Relaxed point defects in PrNb6Sn6 (P6/mmm)

Each is one defect in a periodic cell, named by the atoms that it adds and removes. Nearby atoms may have rearranged, and its site needn't be the most stable one. Unless it was free, the lattice is the bulk crystal's, which may come from another functional.

One interstitial O atom (Nb6OPrSn6), relaxed in r2SCAN with the lattice free:
14
Lattice="-2.7881 -5.0812 -0.0094 -5.7945 0.126 0.0094 0.0157 -0.0272 -9.6877" pbc="T T T"
Pr -2.847 -4.979 -9.658
Sn -5.835 -3.196 -9.482
Sn -2.898 -1.5 -9.482
Nb -5.736 -4.936 -7.109
Nb -1.44 -2.455 -7.109
Nb -4.337 -2.398 -7.103
Sn -2.843 -4.986 -6.416
Sn -5.758 -3.29 -4.678
Sn -2.855 -1.614 -4.678
Sn -5.647 -0.129 -3.509
Nb -5.627 -4.97 -2.267
Nb -1.465 -2.567 -2.267
Nb -4.428 -2.241 -2.192
O -3.421 -3.984 -2.044
